Relaxed surfaces of GeFe3 (P63/mmc)

Miller indices refer to the conventional cell with roughly a = 5.2 Å, c = 8.5 Å. A slab's termination, or an adsorbate's site, needn't be the most stable one. Unless it was free, the lattice is the bulk crystal's, which may come from another functional.

A (0001) slab (24 Fe and 8 Ge atoms, net moment 62.5 μB), relaxed in r2SCAN with the first 16 atoms held:
32
Lattice="5.1815 0 0 -2.5907 4.4873 0 0 0 28.9311" pbc="T T F"
Ge 0 0 11.296
Fe 2.591 0 11.296
Fe -1.295 2.244 11.296
Fe 1.295 2.244 11.296
Fe 1.347 0.778 13.409
Fe 3.834 0.778 13.409
Fe 2.591 2.932 13.409
Ge 0 2.992 13.409
Ge 0 0 15.522
Fe 2.591 0 15.522
Fe -1.295 2.244 15.522
Fe 1.295 2.244 15.522
Ge 2.591 1.496 17.635
Fe 0 1.556 17.635
Fe -1.243 3.709 17.635
Fe 1.243 3.709 17.635
Ge 0 0 6.849
Fe -1.284 2.25 7.117
Fe 1.284 2.25 7.117
Fe 0 4.474 7.117
Ge 2.591 1.496 9.192
Fe 0 1.553 9.181
Fe -1.246 3.711 9.181
Fe 1.246 3.711 9.181
Ge 0 0 19.714
Fe -1.286 2.249 19.761
Fe 1.286 2.249 19.761
Fe 0 4.477 19.761
Fe 1.322 0.763 21.793
Fe 3.86 0.763 21.793
Fe 2.591 2.961 21.793
Ge 0 2.992 22.078

A (10-10) slab (36 Fe and 12 Ge atoms, net moment 93.8 μB), relaxed in r2SCAN with the first 16 atoms held:
48
Lattice="5.1815 0 0 0 8.452 0 0 0 26.884" pbc="T T F"
Ge 0 2.113 11.557
Fe 2.591 2.113 11.617
Fe 1.295 0 12.305
Fe 3.886 0 12.305
Fe 1.295 4.226 12.305
Fe 3.886 4.226 12.305
Fe 0 6.339 12.993
Ge 2.591 6.339 13.053
Fe 1.347 2.113 13.771
Fe 3.834 2.113 13.771
Ge 0 0 14.549
Fe 2.591 0 14.549
Ge 0 4.226 14.549
Fe 2.591 4.226 14.549
Fe 1.347 6.339 15.327
Fe 3.834 6.339 15.327
Ge 2.591 2.113 7.027
Fe 0 2.113 7.301
Fe 1.299 0.021 7.895
Fe 3.882 0.021 7.895
Fe 1.299 4.205 7.895
Fe 3.882 4.205 7.895
Ge 0 6.339 8.131
Fe 2.591 6.339 8.544
Fe 1.258 2.113 9.344
Fe 3.924 2.113 9.344
Fe 0 4.242 10.05
Fe 0 8.436 10.05
Ge 2.591 4.249 10.077
Ge 2.591 8.429 10.077
Fe 1.221 6.339 10.811
Fe 3.961 6.339 10.811
Fe 0 2.113 16.121
Ge 2.591 2.113 16.062
Fe 1.31 0.015 16.823
Fe 3.871 0.015 16.823
Fe 1.31 4.211 16.823
Fe 3.871 4.211 16.823
Fe 2.591 6.339 17.42
Ge 0 6.339 17.468
Fe 1.259 2.113 18.313
Fe 3.923 2.113 18.313
Fe 0 0.03 18.964
Fe 0 4.196 18.964
Ge 2.591 0.048 19.221
Ge 2.591 4.178 19.221
Fe 1.294 6.339 19.579
Fe 3.888 6.339 19.579

A (10-11) slab (36 Fe and 12 Ge atoms, net moment 95.1 μB), relaxed in r2SCAN with the first 16 atoms held:
48
Lattice="5.1815 0 0 2.5907 9.5694 0 0 0 24.7354" pbc="T T F"
Fe 5.181 2.12 11.033
Ge 2.591 2.092 11.086
Fe 1.295 4.309 11.417
Fe 3.886 4.309 11.417
Ge 2.591 9.094 11.417
Fe 5.181 9.094 11.417
Ge 5.181 6.526 11.747
Fe 2.591 6.498 11.8
Fe 1.347 1.026 13.094
Fe 3.834 1.026 13.094
Fe 2.591 3.257 13.398
Ge 5.181 3.257 13.398
Fe 3.886 8.041 13.398
Fe 6.477 8.041 13.398
Fe 3.834 5.488 13.702
Fe 6.529 5.488 13.702
Ge 5.181 4.302 7.018
Fe 2.591 4.067 7.189
Ge 2.591 1.629 7.432
Fe 5.181 1.6 7.522
Fe 3.927 6.429 7.58
Fe 6.436 6.429 7.58
Ge 2.591 8.586 7.585
Fe 5.181 8.691 7.814
Fe 1.244 3.14 9.118
Fe 3.937 3.14 9.118
Fe 1.287 0.573 9.425
Fe 3.895 0.573 9.425
Ge 2.591 5.346 9.459
Fe 5.181 5.347 9.483
Fe 3.93 7.605 9.726
Fe 6.433 7.605 9.726
Fe 2.591 0.03 14.998
Ge 2.591 9.555 15.049
Fe 1.305 2.191 15.379
Fe 3.876 2.191 15.379
Fe 2.591 6.994 15.366
Ge 5.181 6.97 15.387
Ge 2.591 4.418 15.701
Fe 5.181 4.383 15.732
Fe 3.896 8.461 16.985
Fe 6.467 8.461 16.985
Fe 5.181 1.18 17.288
Fe 3.867 5.925 17.361
Fe 6.496 5.925 17.361
Ge 2.591 1.088 17.564
Fe 1.257 3.383 17.591
Fe 3.925 3.383 17.591

A (20-21) slab (60 Fe and 20 Ge atoms, net moment 158.1 μB), relaxed in r2SCAN with the first 32 atoms held:
80
Lattice="5.1815 0 0 2.5907 17.4895 0 0 0 24.1081" pbc="T T F"
Fe 1.243 1.091 10.113
Fe 3.938 1.091 10.113
Ge 2.591 9.828 10.142
Fe 5.181 9.812 10.2
Fe 1.295 7.593 10.323
Fe 3.886 7.593 10.323
Fe 2.591 16.338 10.323
Ge 5.181 16.338 10.323
Fe 2.591 5.375 10.446
Ge 5.181 5.359 10.504
Fe 3.834 14.096 10.533
Fe 6.529 14.096 10.533
Ge 2.591 2.933 11.407
Fe 5.181 2.933 11.407
Fe 3.886 11.678 11.407
Fe 6.477 11.678 11.407
Ge 5.181 0.507 12.311
Fe 3.938 9.26 12.282
Fe 6.425 9.26 12.282
Fe 2.591 0.492 12.369
Ge 2.591 7.018 12.491
Fe 5.181 7.018 12.491
Fe 3.886 15.763 12.491
Fe 6.477 15.763 12.491
Fe 2.591 13.544 12.614
Fe 1.243 4.776 12.701
Fe 3.938 4.776 12.701
Ge 5.181 13.528 12.672
Fe 1.295 2.358 13.576
Fe 3.886 2.358 13.576
Ge 2.591 11.102 13.576
Fe 5.181 11.102 13.576
Ge 5.181 4.232 7.09
Fe 2.591 3.988 7.267
Fe 3.898 12.827 7.29
Fe 6.465 12.827 7.29
Ge 2.591 1.589 7.823
Fe 5.181 1.805 8.006
Ge 5.181 8.201 7.972
Fe 3.875 10.43 8.01
Fe 6.488 10.43 8.01
Ge 2.591 14.845 8.029
Fe 2.591 8.173 8.225
Fe 3.859 17.008 8.24
Fe 6.504 17.008 8.24
Fe 5.181 14.792 8.341
Fe 1.341 5.976 8.365
Fe 3.84 5.976 8.365
Fe 1.298 3.516 9.262
Fe 3.883 3.516 9.262
Fe 2.591 12.275 9.279
Ge 5.181 12.254 9.312
Fe 2.591 8.684 14.534
Ge 5.181 8.709 14.496
Fe 3.937 17.444 14.487
Fe 6.426 17.444 14.487
Ge 2.591 15.189 14.617
Fe 5.181 15.198 14.622
Fe 5.181 4.249 14.738
Fe 1.286 6.449 14.677
Fe 3.895 6.449 14.677
Ge 2.591 4.21 14.788
Fe 3.933 12.928 14.862
Fe 6.43 12.928 14.862
Fe 2.591 1.676 15.817
Fe 3.886 10.537 15.81
Fe 6.477 10.537 15.81
Ge 5.181 1.819 15.854
Fe 1.344 8.108 16.57
Fe 3.838 8.108 16.57
Fe 2.591 16.893 16.554
Fe 3.901 14.589 16.714
Fe 6.462 14.589 16.714
Fe 2.591 5.913 16.77
Ge 5.181 16.761 16.798
Fe 1.302 3.735 16.851
Fe 3.88 3.735 16.851
Fe 5.181 12.408 16.892
Ge 5.181 5.927 17.041
Ge 2.591 12.384 17.113
